Relaxed structures from a DFT study of interstitial H in amorphous In-Ga-Zn oxide (In:Ga:Zn = 1:2:1)

They can include metastable forms and reference structures, such as a clean host or a free molecule. Learned potentials proposed many of the starting structures, and made any amorphous part.

A periodic cell (Ga36HIn18O99Zn18, charge +1), relaxed in r2SCAN:
172
Lattice="13.0226 0 0 0 13.0226 0 0 0 13.0226" pbc="T T T"
O 11.035 12.974 0.09
O 0.916 12.164 0.196
Zn 7.11 1.56 0.295
O 2.091 6.565 0.455
O 6.557 9.204 0.477
Ga 6.026 7.424 0.559
O 4.112 11.115 0.643
Zn 9.041 6.904 0.653
O 10.893 2.907 0.857
O 7.341 3.592 0.93
O 6.032 0.011 1.03
Ga 10.921 9.222 1.027
Zn 2.264 10.998 0.992
O 1.413 9.341 1.365
O 8.616 1.248 1.619
O 9.905 5.41 1.613
O 11.947 7.73 1.577
In 12.38 12.232 1.578
O 4.559 2.462 1.725
O 9.296 8.569 1.697
In 5.955 10.876 1.731
In 9.134 3.253 2.084
In 5.571 4.451 2.071
In 1.619 5.557 2.183
O 5.822 6.62 2.206
O 11.55 10.496 2.155
O 8.062 11.378 2.203
Zn 12.435 2.929 2.294
Ga 11.475 6.116 2.321
O 12.758 4.824 2.43
Zn 5.019 0.685 2.616
O 1.39 2.364 2.611
O 3.343 4.645 2.71
Zn 0.294 8.575 2.736
Ga 8.221 0.056 2.918
O 12.262 0.891 2.943
Ga 8.511 9.705 2.902
Ga 3.157 2.83 2.97
O 1.085 11.969 3.061
O 6.762 9.31 3.333
O 5.02 11.745 3.443
Ga 1.144 0.795 3.562
O 10.715 3.085 3.59
O 1.168 7.012 3.56
Ga 5.719 7.831 3.638
O 4.079 8.67 3.695
O 8.09 3.942 3.832
O 6.736 0.746 3.855
O 3.467 1.21 3.862
O 5.3 3.723 4.034
O 9.654 0.041 4.156
Ga 10.964 1.377 4.239
O 11.117 6.441 4.181
Zn 3.709 10.565 4.179
Ga 0.461 10.824 4.416
O 12.559 9.191 4.502
O 9.521 9.787 4.453
Zn 10.769 8.344 4.642
In 9.714 4.859 4.757
In 2.66 7.717 4.867
In 6.825 2.656 4.989
O 2.038 10.113 5.048
H 7.034 10.527 5.05
O 5.942 6.698 5.055
Ga 5.709 12.498 5.076
Ga 4.97 5.121 5.205
Zn 12.92 6.017 5.227
In 10.286 11.483 5.348
O 1.195 0.924 5.39
O 0.644 4.225 5.493
O 3.282 5.662 5.567
O 7.083 11.319 5.619
O 12.361 11.69 5.595
O 11.593 1.293 5.946
O 3.999 11.927 5.898
In 3.219 0.897 5.997
O 8.934 6.347 6.088
O 5.603 1.008 6.212
O 1.088 7.266 6.191
Zn 12.267 3.148 6.273
O 10.404 3.744 6.295
Ga 2.224 4.338 6.381
Ga 12.974 0.149 6.636
O 8.047 2.087 6.559
O 6.034 4.408 6.577
Zn 7.104 6.141 6.609
O 3.636 8.594 6.64
Zn 12.878 8.734 6.563
O 3.32 2.876 6.658
O 10.886 8.63 6.843
O 11.847 6.049 7.071
In 2.688 10.623 7.085
Ga 10.252 6.833 7.282
O 10.185 11.552 7.447
Ga 9.445 2.881 7.518
O 1.565 12.513 7.503
Ga 6.924 1.042 7.605
Zn 7.165 10.905 7.573
Zn 4.89 3.331 7.769
Ga 5.011 8.462 7.853
O 1.086 9.411 7.909
In 2.176 7.344 7.964
O 6.463 7.355 8.047
O 8.387 9.488 8.02
O 2.091 5.147 8.088
Ga 10.182 9.825 8.125
O 12.523 3.295 8.16
O 5.425 10.236 8.156
O 12.275 0.311 8.457
O 7.387 12.556 8.479
O 9.475 1.453 8.697
In 12.887 5.253 8.741
Ga 10.465 12.951 8.722
O 6.09 2.097 8.806
O 9.147 4.037 8.942
O 9.262 6.888 8.925
Ga 7.831 8.066 9.012
O 3.824 7.889 9.122
O 2.902 11.06 9.215
Ga 1.354 12.197 9.335
O 0.718 7.077 9.439
O 4.1 3.541 9.593
In 12.839 2.069 9.726
Ga 4.624 10.849 9.739
Ga 2.641 4.591 9.831
O 10.895 9.368 9.758
Ga 9.675 5.411 10.032
In 0.8 9.053 10.063
O 11.45 5.769 10.17
O 0.994 3.886 10.33
O 0.321 11.033 10.313
O 10.169 12.148 10.343
O 1.286 0.683 10.423
Ga 5.553 2.778 10.414
Zn 7.093 12.752 10.372
In 8.958 2.608 10.521
O 5.163 12.392 10.54
O 7.015 3.766 10.844
O 3.177 6.007 10.841
O 8.024 8.665 10.773
O 5.21 9.444 10.828
O 11.062 2.2 10.933
Zn 11.597 11.026 10.898
Ga 3.9 7.94 10.954
Ga 9.846 8.829 11.186
O 2.415 8.903 11.479
O 8.127 0.991 11.616
O 9.24 4.578 11.66
Ga 12.037 6.718 11.657
Ga 6.778 9.702 11.739
O 7.497 11.368 11.786
O 12.909 8.294 11.921
O 5.335 1.895 12.018
O 10.278 7.333 12.134
Ga 1.361 0.653 12.295
Zn 0.754 3.944 12.28
In 9.289 12.247 12.287
Ga 7.092 4.663 12.419
O 10.402 10.157 12.425
In 4.644 12.778 12.489
Ga 11.428 1.679 12.641
Ga 3.53 5.639 12.607
O 4.557 7.284 12.556
O 0.22 2.037 12.706
O 12.473 5.297 12.718
O 2.616 3.957 12.837
O 7.392 6.437 12.825
O 3.034 1.021 12.868
Zn 10.716 4.571 12.881
Ga 1.487 8.229 12.941
Ga 3.933 2.694 13.007
O 5.123 4.621 12.993

A periodic cell (Ga36HIn18O99Zn18, charge +1), relaxed in HSE06:
172
Lattice="13.0226 0 0 0 13.0226 0 0 0 13.0226" pbc="T T T"
O 11.017 12.98 0.092
O 0.908 12.173 0.202
Zn 7.129 1.561 0.301
O 2.116 6.562 0.467
O 6.53 9.216 0.473
Ga 6.02 7.431 0.56
Zn 9.046 6.899 0.665
O 4.117 11.139 0.652
O 10.883 2.902 0.859
O 7.337 3.602 0.946
O 6.036 0.016 1.024
Ga 10.904 9.216 1.023
Zn 2.261 10.984 0.955
O 1.416 9.33 1.342
O 9.919 5.409 1.618
O 11.928 7.73 1.589
In 12.363 12.216 1.559
O 8.609 1.27 1.655
O 4.537 2.463 1.704
O 9.279 8.581 1.695
In 5.95 10.888 1.739
In 9.134 3.264 2.097
In 5.533 4.453 2.057
O 11.54 10.493 2.132
In 1.64 5.581 2.198
O 5.783 6.627 2.2
O 8.04 11.384 2.236
Zn 12.425 2.943 2.297
Ga 11.486 6.109 2.33
O 12.786 4.837 2.408
Zn 5.05 0.704 2.62
O 1.368 2.307 2.626
O 3.318 4.604 2.716
Zn 0.296 8.573 2.721
Ga 8.223 0.061 2.933
O 12.222 0.863 2.932
Ga 3.124 2.793 2.94
Ga 8.502 9.709 2.91
O 1.042 11.955 3.063
O 6.759 9.303 3.331
O 5.026 11.745 3.451
Ga 1.05 0.762 3.571
O 10.735 3.086 3.586
O 1.199 7.033 3.555
Ga 5.713 7.832 3.635
O 4.079 8.671 3.724
O 6.745 0.753 3.868
O 3.548 1.25 3.876
O 8.14 3.924 3.862
O 5.363 3.767 4.016
O 9.644 0.046 4.183
Ga 10.951 1.381 4.237
O 11.122 6.43 4.187
Zn 3.72 10.565 4.207
O 9.53 9.794 4.448
Ga 0.456 10.821 4.43
O 12.57 9.188 4.499
Zn 10.782 8.35 4.642
In 9.732 4.859 4.78
In 2.665 7.72 4.882
In 6.837 2.663 4.981
H 7.012 10.528 5.049
O 5.95 6.709 5.051
O 2.035 10.131 5.066
Ga 5.707 12.505 5.076
Ga 4.986 5.131 5.199
Zn 12.919 6.011 5.257
In 10.281 11.484 5.346
O 1.224 0.863 5.384
O 0.651 4.226 5.507
O 3.293 5.661 5.552
O 7.062 11.312 5.62
O 12.342 11.682 5.597
O 11.639 1.298 5.915
O 3.994 11.945 5.908
In 3.244 0.921 5.956
O 8.945 6.337 6.099
O 5.606 1.011 6.207
O 1.097 7.268 6.193
Zn 12.268 3.149 6.295
O 10.396 3.718 6.298
Ga 2.236 4.346 6.379
Ga 12.974 0.132 6.638
O 8.023 2.105 6.572
O 6.027 4.42 6.578
Zn 7.104 6.154 6.608
Zn 12.889 8.736 6.576
O 3.31 2.873 6.666
O 3.633 8.603 6.651
O 10.891 8.629 6.852
O 11.842 6.047 7.083
In 2.678 10.636 7.09
Ga 10.253 6.839 7.291
O 10.175 11.551 7.436
Ga 9.42 2.888 7.526
O 1.524 12.474 7.52
Ga 6.905 1.05 7.607
Zn 7.161 10.91 7.574
Zn 4.884 3.341 7.77
Ga 5.009 8.469 7.859
O 1.106 9.4 7.921
In 2.186 7.346 7.96
O 6.465 7.37 8.046
O 8.382 9.491 8.028
O 2.101 5.156 8.081
Ga 10.172 9.827 8.118
O 12.53 3.311 8.176
O 5.43 10.234 8.169
O 12.251 0.337 8.438
O 7.375 12.566 8.474
O 9.468 1.46 8.701
In 12.892 5.26 8.745
Ga 10.456 12.96 8.706
O 6.071 2.094 8.811
O 9.256 6.884 8.925
O 9.142 4.034 8.952
Ga 7.832 8.067 9.015
O 3.83 7.874 9.119
O 2.917 11.078 9.208
Ga 1.357 12.18 9.347
O 0.725 7.078 9.415
O 4.117 3.575 9.599
In 12.827 2.065 9.715
Ga 4.629 10.851 9.743
Ga 2.642 4.598 9.823
O 10.866 9.363 9.752
Ga 9.681 5.409 10.028
In 0.823 9.034 10.064
O 11.449 5.791 10.155
O 1.004 3.877 10.315
O 0.33 11.003 10.306
O 10.197 12.148 10.323
O 1.247 0.668 10.422
Ga 5.56 2.796 10.413
Zn 7.09 12.755 10.371
In 8.97 2.615 10.53
O 5.171 12.376 10.569
O 3.16 6.013 10.839
O 8.015 8.655 10.777
O 5.213 9.445 10.826
O 11.068 2.193 10.936
O 7.026 3.763 10.866
Ga 3.908 7.938 10.947
Zn 11.599 10.991 10.872
Ga 9.833 8.824 11.187
O 2.423 8.894 11.475
O 8.144 0.993 11.614
O 9.257 4.578 11.649
Ga 12.027 6.714 11.657
Ga 6.777 9.707 11.739
O 7.532 11.355 11.763
O 12.931 8.267 11.905
O 5.329 1.904 12.007
O 10.283 7.341 12.143
In 9.311 12.247 12.236
Ga 1.348 0.654 12.29
Zn 0.761 3.938 12.261
Ga 7.079 4.665 12.436
O 10.406 10.147 12.414
O 4.574 7.271 12.532
In 4.647 12.789 12.498
Ga 11.427 1.68 12.646
Ga 3.534 5.636 12.591
O 0.215 2.035 12.708
O 12.471 5.288 12.694
O 3.031 1.017 12.826
O 2.627 3.955 12.814
Zn 10.718 4.567 12.889
O 7.39 6.433 12.851
Ga 1.497 8.21 12.931
Ga 3.925 2.684 12.986
O 5.124 4.63 12.994

A periodic cell (Ga36HIn18O99Zn18, net moment 1 μB), relaxed in r2SCAN:
172
Lattice="13.0226 0 0 0 13.0226 0 0 0 13.0226" pbc="T T T"
O 10.972 12.951 0.134
O 0.892 12.167 0.238
Zn 7.081 1.531 0.287
O 2.163 6.552 0.419
O 6.459 9.187 0.436
Ga 5.976 7.411 0.567
Zn 9.005 6.859 0.741
O 4.068 11.129 0.783
O 10.877 2.892 0.897
O 7.301 3.574 0.978
Ga 10.801 9.155 0.974
Zn 2.206 11.035 1.125
O 6.03 13.003 1.062
O 1.481 9.286 1.28
O 11.892 7.657 1.444
O 8.615 1.228 1.549
In 12.322 12.203 1.587
O 4.525 2.444 1.748
O 9.902 5.38 1.679
O 9.218 8.545 1.729
In 5.943 10.826 1.793
O 11.63 10.371 2.015
In 9.104 3.214 2.117
In 5.512 4.436 2.109
In 1.635 5.57 2.139
O 5.612 6.616 2.191
Zn 12.421 2.924 2.324
O 8.046 11.336 2.265
Ga 11.486 6.113 2.354
O 12.78 4.817 2.47
Zn 0.173 8.678 2.529
O 1.364 2.319 2.613
Zn 5.047 0.673 2.669
O 3.285 4.606 2.798
Ga 8.211 0.059 2.868
O 12.235 0.884 2.936
Ga 3.117 2.779 2.988
Ga 8.455 9.649 3.002
O 1.007 11.919 3.039
O 6.683 9.2 3.203
Ga 1.105 0.737 3.54
O 1.114 7.032 3.47
O 10.702 3.073 3.623
Ga 5.563 7.823 3.648
O 5.171 11.78 3.558
O 3.995 8.789 3.729
O 6.782 0.844 3.817
O 8.079 3.956 3.845
O 3.446 1.152 3.855
O 9.643 0.084 4.085
O 5.266 3.722 4.075
O 11.165 6.445 4.213
Ga 10.975 1.35 4.262
O 12.67 9.157 4.321
Zn 3.821 10.677 4.349
O 9.544 9.745 4.471
Ga 0.305 10.85 4.477
In 9.731 4.866 4.724
In 2.321 8.138 4.766
Zn 10.947 8.454 4.787
In 6.831 2.693 5.04
Zn 0.015 6.011 5.046
O 5.836 6.673 5.043
O 1.997 10.289 5.051
Ga 5.989 12.527 5.113
Ga 4.887 5.094 5.263
O 1.175 0.808 5.365
In 9.814 11.559 5.449
O 0.631 4.192 5.505
O 12.115 11.752 5.511
O 7.546 11.732 5.738
O 3.267 5.582 5.902
In 3.223 0.752 5.972
O 11.58 1.354 5.982
H 6.636 9.767 5.953
O 4.095 11.858 6.006
O 8.877 6.309 6.059
O 5.664 1.03 6.221
O 1.085 7.24 6.159
Zn 12.231 3.187 6.31
O 10.402 3.866 6.354
Ga 2.195 4.135 6.418
Ga 12.892 0.084 6.603
O 8.11 2.086 6.569
O 6.02 4.36 6.59
Zn 7.051 6.125 6.565
O 3.549 8.621 6.617
O 3.306 2.704 6.689
O 10.816 8.56 6.891
In 2.554 10.6 7.124
O 11.849 6.162 7.189
Ga 10.153 6.767 7.28
Zn 12.782 8.108 7.334
Ga 9.496 2.882 7.538
Zn 7.125 10.892 7.453
O 10.167 11.534 7.509
O 1.516 12.517 7.513
Ga 7.017 0.985 7.605
In 2.472 6.94 7.711
Zn 4.905 3.188 7.754
Ga 5.009 8.526 7.752
O 0.828 9.63 7.907
O 6.448 7.386 7.957
O 8.35 9.522 8.113
Ga 10.156 9.8 8.133
O 12.363 3.297 8.228
O 2 4.885 8.15
O 5.401 10.267 8.168
O 12.256 0.257 8.474
O 7.365 12.497 8.527
O 9.481 1.433 8.71
O 6.176 2.062 8.82
In 12.877 5.226 8.812
Ga 10.441 12.912 8.763
O 9.194 6.836 8.937
O 9.182 4.014 8.983
O 0.777 7.163 9.014
O 3.904 7.73 9.007
Ga 7.783 8.048 8.998
O 2.821 10.991 9.247
Ga 1.226 12.165 9.332
O 4.089 3.392 9.606
In 12.764 2.021 9.74
Ga 4.567 10.847 9.735
O 10.846 9.306 9.766
Ga 2.611 4.397 9.882
In 0.99 9.055 9.948
Ga 9.695 5.401 10.062
O 11.461 5.854 10.221
O 1.223 0.658 10.432
Ga 5.579 2.699 10.426
O 0.923 3.811 10.384
O 0.348 10.984 10.433
O 10.21 12.115 10.384
Zn 7.03 12.712 10.383
In 8.933 2.585 10.536
O 5.093 12.361 10.594
O 3.102 5.91 10.773
Ga 3.968 7.845 10.831
O 7.957 8.567 10.791
O 5.194 9.402 10.755
O 7 3.746 10.879
Zn 11.596 10.907 10.892
O 11.021 2.172 10.982
Ga 9.77 8.787 11.169
O 2.519 8.829 11.39
O 8.095 0.957 11.602
O 9.241 4.578 11.683
Ga 6.732 9.669 11.711
Ga 11.997 6.729 11.783
O 0.009 8.208 11.78
O 7.466 11.327 11.772
O 5.343 1.85 12.049
O 10.257 7.366 12.218
Ga 1.33 0.625 12.3
Zn 0.708 3.883 12.335
In 9.261 12.212 12.268
O 4.646 7.154 12.392
O 10.314 10.124 12.398
Ga 7.048 4.63 12.463
Ga 3.53 5.585 12.537
In 4.613 12.729 12.557
Ga 11.388 1.646 12.69
O 3.013 1.008 12.846
O 0.182 1.995 12.751
O 2.593 3.917 12.821
O 12.451 5.26 12.767
Zn 10.685 4.548 12.931
O 7.365 6.382 12.93
Ga 1.567 8.208 12.851
Ga 3.93 2.665 13.017
O 5.084 4.55 13.003

A periodic cell (Ga36HIn18O99Zn18, net moment 1 μB), relaxed in HSE06:
172
Lattice="13.0226 0 0 0 13.0226 0 0 0 13.0226" pbc="T T T"
O 10.96 12.955 0.129
Zn 7.087 1.547 0.283
O 0.897 12.178 0.254
O 2.19 6.555 0.434
O 6.419 9.208 0.434
Ga 5.966 7.425 0.557
Zn 9.01 6.855 0.736
O 10.877 2.898 0.897
Ga 10.793 9.147 0.95
O 4.069 11.172 0.852
O 7.297 3.593 0.99
O 6.032 13.016 1.071
Zn 2.196 11.033 1.157
O 1.486 9.276 1.271
O 11.876 7.652 1.445
O 8.641 1.26 1.527
In 12.312 12.188 1.564
O 4.511 2.454 1.725
O 9.917 5.38 1.667
O 9.205 8.558 1.7
In 5.934 10.839 1.832
O 11.62 10.367 1.977
In 9.113 3.238 2.115
In 5.477 4.447 2.087
In 1.668 5.591 2.152
O 5.574 6.632 2.176
Zn 12.429 2.93 2.321
Ga 11.501 6.097 2.343
O 8.034 11.345 2.28
O 12.818 4.827 2.446
Zn 0.163 8.677 2.512
Zn 5.089 0.699 2.682
O 1.358 2.264 2.652
Ga 8.28 0.07 2.821
O 3.274 4.573 2.809
O 12.211 0.862 2.914
Ga 3.103 2.747 2.97
Ga 8.458 9.65 2.986
O 0.968 11.901 3.037
O 6.686 9.199 3.189
O 1.148 7.043 3.474
Ga 1.021 0.701 3.567
O 10.724 3.074 3.611
Ga 5.555 7.829 3.637
O 5.23 11.793 3.643
O 6.875 0.887 3.789
O 4.011 8.815 3.78
O 3.556 1.194 3.873
O 8.138 3.96 3.859
O 9.662 0.075 4.081
O 5.332 3.763 4.051
Ga 10.975 1.354 4.249
O 11.183 6.418 4.203
O 12.646 9.152 4.295
O 9.551 9.736 4.445
Zn 3.875 10.684 4.482
Ga 0.287 10.835 4.48
In 9.767 4.867 4.743
In 2.318 8.164 4.78
Zn 10.941 8.437 4.782
In 6.864 2.739 5.031
Zn 0.061 5.999 5.015
O 5.845 6.676 5.022
Ga 6.211 12.575 5.037
O 1.963 10.264 5.051
Ga 4.899 5.102 5.251
O 1.221 0.717 5.372
In 9.826 11.538 5.436
O 0.644 4.183 5.513
O 12.099 11.737 5.516
H 6.44 9.528 5.73
O 7.617 11.669 5.758
In 3.285 0.746 5.928
O 11.641 1.358 5.934
O 3.284 5.558 5.904
O 8.891 6.294 6.068
O 3.938 11.82 6.121
O 5.7 0.956 6.183
O 1.095 7.227 6.156
Zn 12.236 3.186 6.329
O 10.394 3.828 6.351
Ga 2.208 4.124 6.422
Ga 12.877 0.065 6.624
O 8.075 2.115 6.585
O 6.022 4.366 6.578
Zn 7.051 6.15 6.551
O 3.527 8.619 6.64
O 3.311 2.683 6.688
O 10.815 8.556 6.887
In 2.467 10.616 7.138
O 11.832 6.161 7.22
Ga 10.146 6.779 7.296
Zn 12.78 8.069 7.34
Zn 7.174 10.944 7.52
O 10.15 11.534 7.502
Ga 6.986 1.012 7.616
Ga 9.461 2.905 7.554
O 1.402 12.472 7.584
In 2.47 6.939 7.713
Zn 4.879 3.235 7.762
Ga 4.994 8.539 7.759
O 6.442 7.403 7.945
O 0.822 9.58 7.939
O 2.008 4.887 8.144
O 8.354 9.503 8.077
Ga 10.153 9.8 8.116
O 12.377 3.313 8.238
O 5.449 10.26 8.176
O 12.171 0.323 8.458
O 7.376 12.555 8.561
O 9.445 1.46 8.722
Ga 10.39 12.929 8.748
O 6.113 2.07 8.808
In 12.876 5.224 8.819
O 9.179 6.844 8.944
O 9.169 4.029 8.996
O 0.789 7.136 9.024
O 3.913 7.71 9.007
Ga 7.77 8.059 8.992
O 2.832 10.999 9.258
Ga 1.251 12.139 9.394
O 4.096 3.445 9.621
In 12.738 2.01 9.724
Ga 4.577 10.852 9.719
O 10.821 9.306 9.753
Ga 2.596 4.412 9.882
In 0.984 9.023 9.963
Ga 9.692 5.414 10.063
O 11.456 5.862 10.216
Ga 5.574 2.724 10.425
O 0.922 3.794 10.374
O 10.206 12.117 10.365
Zn 7.01 12.737 10.415
O 1.173 0.647 10.455
In 8.945 2.602 10.55
O 0.348 10.949 10.45
O 5.09 12.338 10.635
O 3.074 5.922 10.776
Ga 3.97 7.853 10.824
O 7.943 8.588 10.78
O 5.189 9.413 10.754
O 7.006 3.741 10.895
Zn 11.584 10.896 10.857
O 11.022 2.178 10.995
Ga 9.754 8.793 11.16
O 2.518 8.82 11.387
O 8.108 0.971 11.606
O 9.244 4.588 11.677
Ga 6.721 9.687 11.714
Ga 11.99 6.728 11.777
O 0.022 8.184 11.781
O 7.484 11.329 11.773
O 5.337 1.857 12.035
O 10.257 7.381 12.209
In 9.275 12.217 12.229
Ga 1.319 0.634 12.316
Zn 0.711 3.88 12.319
O 4.661 7.145 12.364
O 10.309 10.123 12.38
Ga 7.037 4.638 12.472
Ga 3.531 5.587 12.522
In 4.608 12.73 12.583
Ga 11.387 1.649 12.699
O 12.451 5.26 12.748
O 3.015 1.007 12.815
O 0.178 1.999 12.781
O 2.602 3.918 12.803
Ga 1.578 8.198 12.849
Zn 10.691 4.542 12.921
O 7.357 6.387 12.943
Ga 3.924 2.661 12.999
O 5.084 4.561 12.997

A periodic cell (Ga36HIn18O99Zn18, charge -1), relaxed in r2SCAN:
172
Lattice="13.0226 0 0 0 13.0226 0 0 0 13.0226" pbc="T T T"
O 10.965 12.974 0.141
O 0.891 12.185 0.234
Zn 7.078 1.543 0.298
O 2.202 6.557 0.38
O 6.457 9.2 0.439
Ga 5.963 7.426 0.557
Zn 9.011 6.867 0.748
O 4.059 11.145 0.804
O 10.886 2.906 0.909
O 7.305 3.588 0.987
Ga 10.801 9.155 0.96
O 6.027 13.01 1.072
Zn 2.194 11.061 1.153
O 1.517 9.286 1.256
O 11.892 7.659 1.444
O 8.608 1.236 1.563
In 12.317 12.221 1.58
O 4.519 2.443 1.734
O 9.911 5.389 1.689
O 9.224 8.554 1.73
In 5.934 10.819 1.809
O 11.67 10.365 1.98
In 9.107 3.22 2.127
In 5.5 4.457 2.111
In 1.646 5.603 2.11
O 5.573 6.636 2.176
Zn 12.423 2.944 2.349
O 8.039 11.336 2.281
Ga 11.49 6.125 2.373
O 12.796 4.839 2.496
Zn 0.181 8.706 2.494
O 1.367 2.338 2.603
Zn 5.042 0.664 2.687
O 3.283 4.614 2.771
Ga 8.194 0.062 2.877
O 12.236 0.893 2.937
Ga 3.128 2.787 2.985
Ga 8.443 9.642 3.01
O 1.003 11.932 3.011
O 6.677 9.179 3.189
O 1.117 7.053 3.448
Ga 1.124 0.749 3.522
O 10.704 3.074 3.632
O 5.178 11.771 3.573
Ga 5.561 7.814 3.692
O 6.77 0.834 3.836
O 3.412 1.139 3.841
O 3.985 8.771 3.757
O 8.076 3.948 3.855
O 9.63 0.089 4.09
O 5.237 3.654 4.052
O 11.162 6.452 4.228
Ga 10.973 1.344 4.267
O 12.693 9.169 4.303
Zn 3.852 10.645 4.386
O 9.555 9.755 4.459
Ga 0.291 10.88 4.467
In 9.71 4.883 4.742
In 2.257 8.187 4.782
Zn 10.969 8.48 4.804
Zn 0.032 5.997 5.011
O 5.911 6.54 4.956
O 1.982 10.354 5.042
In 6.833 2.678 5.055
Ga 4.896 5.035 5.248
Ga 5.98 12.501 5.158
O 1.154 0.805 5.349
O 0.645 4.181 5.488
In 9.722 11.566 5.47
O 12.088 11.764 5.497
O 7.524 11.711 5.799
O 3.294 5.566 5.892
In 3.19 0.734 5.974
O 11.573 1.363 5.99
O 4.111 11.873 6.005
O 8.857 6.29 6.101
H 6.006 8.891 6.128
O 1.065 7.196 6.164
O 5.686 1.035 6.253
Zn 12.243 3.193 6.301
O 10.421 3.878 6.35
Ga 2.205 4.143 6.415
Ga 12.876 0.079 6.593
O 8.147 2.08 6.572
O 6.025 4.295 6.572
Zn 7.011 6.145 6.616
O 3.39 8.657 6.612
O 3.29 2.686 6.686
O 10.805 8.554 6.883
In 2.519 10.585 7.142
O 11.837 6.168 7.237
Ga 10.141 6.77 7.302
Zn 12.788 8.087 7.348
Ga 9.521 2.898 7.541
Ga 5.148 8.6 7.454
Zn 7.124 10.907 7.535
O 10.151 11.518 7.516
O 1.517 12.534 7.501
Ga 7.055 0.982 7.613
Zn 4.913 3.133 7.74
In 2.526 6.966 7.718
O 0.736 9.68 7.911
O 2.019 4.897 8.139
O 6.419 7.216 8.125
O 8.323 9.472 8.109
Ga 10.127 9.776 8.129
O 12.388 3.309 8.217
O 5.383 10.331 8.172
O 12.255 0.238 8.474
O 7.459 12.533 8.575
O 9.536 1.462 8.722
O 6.218 2.061 8.836
In 12.907 5.241 8.818
Ga 10.428 12.901 8.759
O 3.989 7.853 8.896
O 9.207 4.034 8.988
O 9.252 6.872 8.993
O 0.816 7.181 9.013
Ga 7.751 8.001 9.026
O 2.785 10.999 9.258
Ga 1.197 12.176 9.322
O 4.089 3.344 9.593
In 12.752 2.029 9.729
Ga 4.55 10.847 9.718
O 10.841 9.32 9.764
Ga 2.632 4.384 9.86
In 1.009 9.083 9.934
Ga 9.733 5.412 10.076
O 11.507 5.837 10.259
O 1.211 0.674 10.421
Ga 5.597 2.709 10.427
O 0.936 3.822 10.37
O 10.222 12.134 10.395
Zn 7.001 12.741 10.402
In 8.941 2.603 10.538
O 0.35 11.001 10.461
O 5.07 12.376 10.59
O 3.167 5.914 10.695
Ga 4.037 7.861 10.721
O 7.959 8.582 10.81
O 5.197 9.453 10.784
O 7.011 3.765 10.886
Zn 11.593 10.902 10.887
O 11.032 2.201 10.994
Ga 9.77 8.784 11.162
O 2.56 8.801 11.335
O 8.104 0.982 11.614
O 9.261 4.59 11.693
Ga 6.738 9.693 11.717
Ga 12.028 6.744 11.808
O 0.038 8.221 11.782
O 7.456 11.359 11.793
O 5.36 1.858 12.05
O 10.28 7.381 12.23
Ga 1.333 0.633 12.286
Zn 0.724 3.892 12.319
O 4.689 7.164 12.315
In 9.261 12.229 12.263
O 10.306 10.132 12.394
Ga 7.05 4.645 12.472
Ga 3.567 5.607 12.475
In 4.617 12.724 12.56
Ga 11.398 1.666 12.697
O 0.194 2.009 12.749
O 2.623 3.931 12.745
O 3.018 1.014 12.823
O 12.48 5.27 12.796
Ga 1.626 8.224 12.815
Zn 10.704 4.564 12.942
O 7.371 6.393 12.949
Ga 3.936 2.67 13.003
O 5.097 4.564 12.997
